Relaxed surfaces of AuBi12Ta3O28 (P1)

Miller indices refer to the conventional cell with roughly a = 8.1 Å, b = 10.8 Å, c = 7.7 Å, alpha = 90.3°, beta = 89.8°, gamma = 90.5°. A slab's termination, or an adsorbate's site, needn't be the most stable one. Unless it was free, the lattice is the bulk crystal's, which may come from another functional.

A (100) slab (2 Au, 24 Bi, 56 O and 6 Ta atoms), relaxed in r2SCAN with the first 42 atoms held:
88
Lattice="7.6509 0 0 0.0269 10.8329 0 0 0 29.8872" pbc="T T F"
O 3.595 6.729 11.691
O 4.254 4.267 11.79
Bi 2.057 2.855 12.044
Bi 6.019 8.176 11.993
Bi 2.017 8.249 12.132
Bi 5.972 2.646 12.153
O 7.564 9.516 12.607
O 0.36 1.642 12.677
O 3.457 1.322 12.756
O 4.446 9.414 13.043
Bi 4.071 5.35 13.654
O 6.128 6.912 13.924
O 1.712 7.092 13.911
O 2.362 3.846 14.026
Bi 0.118 0.12 14.092
Ta 3.936 0.053 14.089
O 5.798 3.977 14.092
O 5.762 0.783 14.162
O 2.1 10.194 14.179
Bi 0.046 5.571 14.428
O 0.408 1.666 15.461
O 7.485 9.412 15.459
O 3.461 1.319 15.765
Bi 1.916 8.244 15.866
O 4.249 9.742 15.857
Bi 5.943 2.671 16.106
Bi 2.031 2.968 16.144
Bi 5.879 8.282 16.304
O 0.351 6.716 16.397
O 7.399 4.217 16.608
O 3.557 6.854 16.781
O 4.298 3.969 17.053
Bi 3.569 0.16 17.639
O 1.806 9.705 17.778
Au 0.17 0.144 17.98
O 1.725 1.485 17.997
O 6.363 9.545 18.029
O 6.339 1.518 18.087
O 1.991 4.998 18.121
Ta 0.104 5.492 18.128
Ta 3.945 5.554 18.091
O 5.849 6.111 18.114
O 7.462 8.914 7.12
O 0.275 1.82 7.307
Bi 1.754 8.202 7.82
O 3.492 1.327 7.955
Bi 6.017 2.631 8.046
O 4.274 9.465 7.993
Bi 1.873 2.761 8.194
Bi 5.938 8.133 8.26
O 0.477 6.81 8.781
O 3.477 6.8 8.79
O 7.351 4.067 8.903
O 4.423 3.95 9.12
O 1.731 9.641 9.483
Bi 3.766 10.821 9.504
Au 0.106 0.071 9.724
O 6.18 1.361 9.802
O 1.512 1.528 9.922
O 6.425 9.405 9.901
Ta 3.932 5.505 10.053
O 1.997 4.903 10.212
Ta 0.107 5.469 10.173
O 5.851 6.143 10.16
O 0.404 6.947 11.536
O 7.427 4.19 11.716
O 0.457 7.069 19.233
O 7.435 4.138 19.436
O 3.562 6.781 19.71
O 4.199 4.319 19.864
Bi 1.875 2.923 19.975
Bi 6.101 8.143 20.077
O 3.507 1.321 20.347
Bi 1.939 8.296 20.252
Bi 5.969 2.832 20.378
O 0.366 1.649 20.944
O 4.296 9.326 20.979
O 7.586 9.434 21.062
Bi 3.665 5.611 21.596
O 6.285 6.704 21.637
Ta 3.906 0.146 21.725
O 1.87 4.326 21.696
O 1.851 6.976 21.869
O 6.357 3.945 22.106
Bi 0.102 0.204 22.432
O 5.477 0.79 22.452
Bi 0.08 5.484 22.555
O 2.395 10.826 22.732

A (110) slab (2 Au, 24 Bi, 56 O and 6 Ta atoms), relaxed in r2SCAN with the first 37 atoms held:
88
Lattice="7.6509 0 0 0.0391 13.4959 0 0 0 27.5474" pbc="T T F"
O 1.685 4.058 11.427
O 6.101 3.921 11.545
O 1.725 10.689 11.615
O 6.339 10.769 11.668
Bi 3.569 9.41 12.113
Bi 4.044 2.503 12.255
Bi 1.889 6.146 12.318
Au 0.17 9.599 12.397
Bi 2.069 13.035 12.44
Bi 5.852 6.436 12.647
Bi 0.019 3.141 12.746
Bi 5.984 12.932 12.651
O 1.779 8.456 12.989
O 6.336 8.476 13.286
O 2.335 1.513 13.446
O 5.771 1.658 13.422
O 0.324 5.231 13.651
O 0.372 12.434 13.669
O 3.53 5.57 13.879
O 3.469 12.224 13.922
O 7.372 3.344 15.304
O 5.822 5.763 15.392
O 7.55 10.012 15.368
O 5.774 12.625 15.373
Bi 2.004 2.064 15.672
Ta 3.918 5.301 15.705
Bi 6.004 8.569 15.669
Bi 2.003 8.71 15.738
Bi 0.13 12.05 15.711
Ta 3.948 11.994 15.749
Bi 5.916 1.802 15.817
O 4.271 3.409 15.809
Ta 0.077 5.273 15.771
O 0.439 7.2 15.764
O 4.431 10.189 15.78
O 0.381 0.611 15.895
O 1.964 4.871 16.059
O 3.56 0.699 7.54
O 3.335 7.612 7.666
O 7.455 5.275 8.746
O 5.906 0.869 9.133
O 5.803 7.891 9.095
O 0.508 9.264 9.15
Ta 3.937 0.509 9.232
O 7.526 12.109 9.186
O 0.537 2.371 9.284
Bi 2.065 3.929 9.328
Bi 0.102 7.237 9.335
Ta 3.924 7.308 9.28
Bi 5.872 3.877 9.357
O 4.381 5.385 9.445
Bi 2.02 10.866 9.356
Bi 5.981 10.626 9.479
Ta 0.075 0.544 9.618
O 4.308 12.038 9.551
O 1.984 0.02 9.71
O 3.671 2.493 9.83
O 2.053 6.661 9.88
O 3.471 9.264 9.96
O 7.467 6.806 11.301
O 4.228 0.535 11.482
O 7.485 0.535 11.454
O 4.164 7.378 11.554
O 3.584 7.265 16.238
O 3.433 0.519 16.3
O 2.077 11.51 16.31
O 7.438 4.976 17.671
O 4.301 5.343 17.744
O 6.139 8.47 17.848
O 1.507 8.945 17.8
O 7.472 11.596 17.751
O 4.31 12.169 17.804
O 1.699 2.026 17.957
O 6.346 2.174 18.056
Bi 3.523 0.664 18.497
Bi 4.093 7.27 18.59
Au 0.156 0.968 18.749
Bi 1.717 10.955 18.737
Bi 1.666 4.478 18.871
O 1.953 6.535 19.189
O 1.746 13.218 19.213
Bi 5.955 4.312 19.291
Bi 0.029 7.931 19.269
Bi 5.979 11.448 19.288
O 5.782 6.432 19.739
O 6.403 13.419 19.681
O 0.116 10.209 19.951
O 0.164 4.211 20.254

A (1-10) slab (2 Au, 24 Bi, 56 O and 6 Ta atoms), relaxed in r2SCAN with the first 37 atoms held:
88
Lattice="7.6509 0 0 0.0148 13.4484 0 0 0 27.5933" pbc="T T F"
O 2.35 0.674 11.397
O 1.782 7.891 11.449
O 5.785 0.739 11.528
O 6.339 7.613 11.555
Bi 4.058 2.102 11.994
Bi 3.572 9.009 12.104
Bi 6.007 5.363 12.342
Au 0.173 8.793 12.368
Bi 5.946 11.939 12.368
Bi 2.005 5.338 12.498
Bi 2.034 12.155 12.575
Bi 0.034 1.819 12.747
O 6.115 3.197 13.141
O 1.7 3.35 13.238
O 1.728 9.86 13.181
O 6.342 9.833 13.273
O 7.552 6.073 13.634
O 7.402 12.882 13.692
O 4.433 5.731 13.924
O 4.3 12.418 13.901
O 0.339 1.567 15.011
O 2.088 5.681 15.3
O 3.472 8.105 15.325
O 3.545 1.449 15.401
O 1.993 12.608 15.372
Bi 1.904 3.11 15.495
O 0.375 8.408 15.452
Ta 3.951 6.291 15.64
Bi 5.986 9.527 15.629
Bi 0.133 6.343 15.683
Bi 2.071 9.759 15.666
Ta 0.107 13.001 15.672
Ta 3.947 13.073 15.68
Bi 5.867 2.88 15.869
O 7.473 4.291 15.863
O 5.837 0.059 16.03
O 7.412 11.144 16.032
O 4.285 3.924 7.518
O 4.603 10.342 7.598
O 2.046 10.455 8.823
O 0.408 13.061 8.772
O 3.592 12.871 8.947
O 0.393 6.201 8.969
O 1.946 3.879 9.066
Bi 1.933 7.702 9.141
O 7.387 9.082 9.137
Ta 3.954 10.942 9.105
Bi 2.141 0.947 9.233
Ta 3.918 4.316 9.181
Bi 5.881 0.803 9.314
O 3.509 6.245 9.349
Bi 0.15 11.09 9.319
O 7.328 2.421 9.427
Bi 5.835 7.59 9.439
Ta 0.13 4.312 9.48
O 5.859 4.796 9.621
O 5.805 11.59 9.75
O 4.222 2.272 9.811
O 4.182 8.998 9.963
O 0.374 4.545 11.289
O 3.472 11.022 11.343
O 0.414 11.575 11.269
O 3.625 4.239 11.392
O 5.782 6.806 16.216
O 4.22 10.987 16.26
O 4.246 4.321 16.378
O 0.413 0.141 17.546
O 3.626 13.047 17.641
O 3.423 6.345 17.664
O 0.387 6.776 17.731
O 6.243 9.296 17.793
O 1.851 9.366 17.824
O 6.518 2.759 17.928
O 1.906 3.09 17.907
Bi 3.988 11.063 18.493
Bi 3.584 4.346 18.562
Au 0.256 4.033 18.706
Bi 6.225 0.576 18.846
Bi 6.144 7.175 18.813
Bi 0.093 10.343 18.98
O 5.939 11.877 19.049
Bi 1.95 7.379 19.107
Bi 1.924 0.455 19.193
O 6.365 5.11 19.321
O 1.713 5.188 19.53
O 2.11 11.863 19.514
O 0.039 8.236 19.92
O 0.085 0.645 20.215

A (001) slab (2 Au, 24 Bi, 56 O and 6 Ta atoms), relaxed in r2SCAN with the first 34 atoms held:
88
Lattice="8.0091 0 0 -0.04 10.8329 0 0 0 28.866" pbc="T T F"
O 4.007 7.006 11.694
O 2.729 9.523 12.797
O 5.738 9.537 12.796
O 6.775 4.006 12.877
O 1.685 4.111 12.924
Bi 7.608 10.702 12.905
Ta 0.071 5.31 13.266
Ta 4.059 10.796 13.277
Bi 3.644 5.497 13.399
O 5.863 1.112 13.563
O 1.775 6.573 13.588
O 7.037 6.89 13.625
O 3.048 1.43 13.765
O 4.079 6.868 15.129
O 4.136 10.061 15.101
Bi 6.306 2.57 15.196
O 0.099 4.747 15.169
Bi 1.995 2.66 15.343
Bi 2.135 8.191 15.309
Bi 6.088 8.18 15.275
O 3.922 3.931 15.452
O 0.028 1.313 15.675
O 0.056 9.339 15.671
O 1.504 6.646 16.732
O 6.598 6.633 16.726
O 5.468 1.433 16.801
O 2.617 1.318 16.884
Bi 4.424 5.27 17.024
Ta 0.114 5.362 17.077
Bi 4.068 10.72 17.11
Au 7.956 10.71 17.156
O 6.397 4.131 17.323
O 2.658 9.192 17.35
O 5.443 9.178 17.394
O 4.144 10.047 7.48
O 0.033 4.413 7.628
Bi 6.218 2.865 7.709
Bi 5.783 8.441 7.721
Bi 1.761 2.8 7.846
O 4.28 4.002 7.761
Bi 2.042 8.439 7.757
O 4.012 7.204 7.869
O 0.087 9.486 8.157
O 0.062 1.548 8.273
O 1.328 6.735 8.907
O 6.469 6.544 8.982
O 2.625 1.414 9.246
O 5.511 1.469 9.192
Bi 4.358 5.471 9.215
Ta 0.046 5.399 9.318
Bi 4.056 10.824 9.386
O 6.457 3.994 9.614
Au -0.005 10.831 9.619
O 1.502 3.92 9.685
O 2.61 9.247 9.673
O 5.458 9.192 9.706
O 7.966 9.395 11.086
O 7.849 1.223 11.235
O 3.972 3.788 11.248
Bi 5.849 2.638 11.284
O 0.087 5.779 11.253
O 4.171 0.587 11.388
Bi 2.217 2.63 11.375
Bi 6.128 7.882 11.398
Bi 2.034 7.997 11.427
O 1.299 3.871 17.495
O 7.841 1.145 18.686
O 7.938 9.412 18.728
Bi 6.09 2.518 18.969
O 3.794 4.022 18.997
O 0.017 5.972 18.972
Bi 6.16 7.917 19.018
O 4.051 0.723 19.083
Bi 2.008 2.606 19.137
O 4.088 6.83 19.204
Bi 2.178 7.94 19.151
O 7.852 3.409 19.926
O 3.15 9.274 20.427
Bi 7.724 10.674 20.571
Ta 0.406 5.108 20.67
O 5.969 9.353 20.705
O 6.086 1.062 20.837
Bi 3.743 5.237 20.828
Ta 4.343 10.715 20.776
O 1.927 6.404 20.923
O 2.039 3.898 21.014
O 7.102 5.581 21.741
O 3.491 0.777 21.982
